Relaxed surfaces of TaMo3N6 (P63/mcm)

Miller indices refer to the conventional cell with roughly a = 5.0 Å, c = 10.2 Å. A slab's termination, or an adsorbate's site, needn't be the most stable one. Unless it was free, the lattice is the bulk crystal's, which may come from another functional.

A (0001) slab with Mo2N6Ta2 beyond the crystal's formula (14 Mo, 30 N and 6 Ta atoms), relaxed in r2SCAN:
50
Lattice="4.9974 0 0 0 8.6558 0 0 0 30.2877" pbc="T T F"
Mo 3.436 6.192 7.992
N 4.35 7.753 8.481
N 4.079 4.675 8.666
N 1.915 6.088 8.848
Ta 2.609 4.552 10.116
Ta 4.914 8.476 10.184
N 0.799 1.363 11.202
N 3.316 2.949 11.236
N 0.898 4.349 11.278
N 0.788 7.206 11.344
N 3.348 8.621 11.299
N 3.326 5.767 11.375
Mo 4.143 1.482 12.533
Mo 1.656 2.854 12.515
Mo 1.689 -0.001 12.57
Mo 4.216 4.313 12.567
Mo 1.638 5.787 12.606
Mo 4.136 7.182 12.634
N 3.375 0.024 13.832
N 0.8 1.402 13.785
N 3.302 2.924 13.795
N 0.888 4.297 13.818
N 3.311 5.717 13.855
N 0.806 7.256 13.855
Ta 0 0 15.144
Ta 2.499 4.328 15.144
N 4.191 1.4 16.433
N 1.687 2.938 16.432
N 4.109 4.359 16.469
N 1.696 5.732 16.493
N 4.198 7.254 16.503
N 1.622 8.632 16.456
Mo 3.308 0.001 17.718
Mo 0.861 1.474 17.653
Mo 3.359 2.868 17.682
Mo 0.781 4.343 17.72
Mo 3.342 5.802 17.772
Mo 0.855 7.173 17.755
N 4.209 1.45 18.944
N 1.671 2.888 18.913
N 1.649 0.035 18.988
N 4.1 4.307 19.01
N 1.681 5.707 19.051
N 4.199 7.293 19.086
Ta 0.083 0.179 20.103
Ta 2.389 4.104 20.171
N 3.082 2.568 21.439
N 0.918 3.98 21.622
N 0.648 0.903 21.807
Mo 1.561 2.464 22.295

A (0001) slab (12 Mo, 24 N and 4 Ta atoms), relaxed in r2SCAN:
40
Lattice="4.9974 0 0 0 8.6558 0 0 0 25.1585" pbc="T T F"
Ta 4.971 0 7.761
N 3.328 0 8.689
N 0.802 1.423 8.667
N 0.802 7.233 8.667
N 3.302 2.874 8.849
N 3.302 5.782 8.849
N 0.843 4.328 8.862
Mo 4.192 4.328 9.924
Mo 1.695 0 10.03
Mo 4.111 1.498 10.037
Mo 1.656 2.866 9.983
Mo 1.656 5.79 9.983
Mo 4.111 7.158 10.037
N 0.801 1.399 11.238
N 0.801 7.257 11.238
N 3.364 0 11.254
N 3.297 2.931 11.276
N 0.897 4.328 11.269
N 3.297 5.725 11.276
Ta 2.487 4.328 12.549
Ta 0.011 0 12.609
N 1.601 0 13.889
N 4.199 1.397 13.882
N 1.698 2.929 13.921
N 4.132 4.328 13.904
N 1.698 5.727 13.921
N 4.199 7.259 13.882
Mo 3.385 2.83 15.122
Mo 0.804 4.328 15.128
Mo 3.385 5.826 15.122
Mo 3.304 0 15.235
Mo 0.843 1.462 15.175
Mo 0.843 7.193 15.175
N 1.655 0 16.297
N 4.194 1.454 16.309
N 4.194 7.201 16.309
N 1.697 2.905 16.491
N 4.168 4.328 16.47
N 1.697 5.751 16.491
Ta 2.525 4.328 17.398

A (0001) slab with Mo6N10 beyond the crystal's formula (18 Mo, 34 N and 4 Ta atoms), relaxed in r2SCAN:
56
Lattice="4.9974 0 0 0 8.6558 0 0 0 27.6438" pbc="T T F"
N 3.378 3 7.542
N 0.911 4.348 7.518
N 0.736 7.216 7.507
N 3.359 8.643 7.545
N 0.837 1.422 7.578
Mo 1.716 0.003 8.635
Mo 1.48 5.831 8.592
Mo 4.158 1.481 8.667
Mo 1.674 2.847 8.656
Mo 4.274 4.224 8.661
Mo 4.15 7.278 8.688
N 3.244 5.696 9.456
N 0.778 7.275 9.939
N 3.413 0.031 9.96
N 0.837 1.402 9.964
N 3.319 2.921 9.979
N 0.868 4.305 9.973
Ta 0.031 0.032 11.271
Ta 2.433 4.224 11.312
N 1.637 0.003 12.574
N 4.207 1.411 12.579
N 1.691 2.923 12.565
N 4.109 4.343 12.565
N 1.701 5.73 12.559
N 4.201 7.263 12.574
Mo 3.294 0.005 13.822
Mo 0.864 1.476 13.822
Mo 3.384 2.85 13.822
Mo 0.78 4.35 13.822
Mo 3.364 5.824 13.822
Mo 0.868 7.173 13.822
N 1.637 0.003 15.07
N 4.207 1.411 15.065
N 1.691 2.923 15.079
N 4.109 4.343 15.079
N 1.701 5.73 15.085
N 4.201 7.263 15.07
Ta 2.433 4.224 16.331
Ta 0.031 0.032 16.372
N 3.413 0.031 17.684
N 0.837 1.402 17.68
N 3.319 2.921 17.665
N 0.868 4.305 17.671
N 0.778 7.275 17.705
N 3.244 5.696 18.188
Mo 1.716 0.003 19.008
Mo 4.158 1.481 18.977
Mo 1.674 2.847 18.988
Mo 4.274 4.224 18.982
Mo 4.15 7.278 18.956
Mo 1.48 5.831 19.052
N 0.837 1.422 20.065
N 3.378 3 20.102
N 0.911 4.348 20.126
N 0.736 7.216 20.136
N 3.359 8.643 20.099
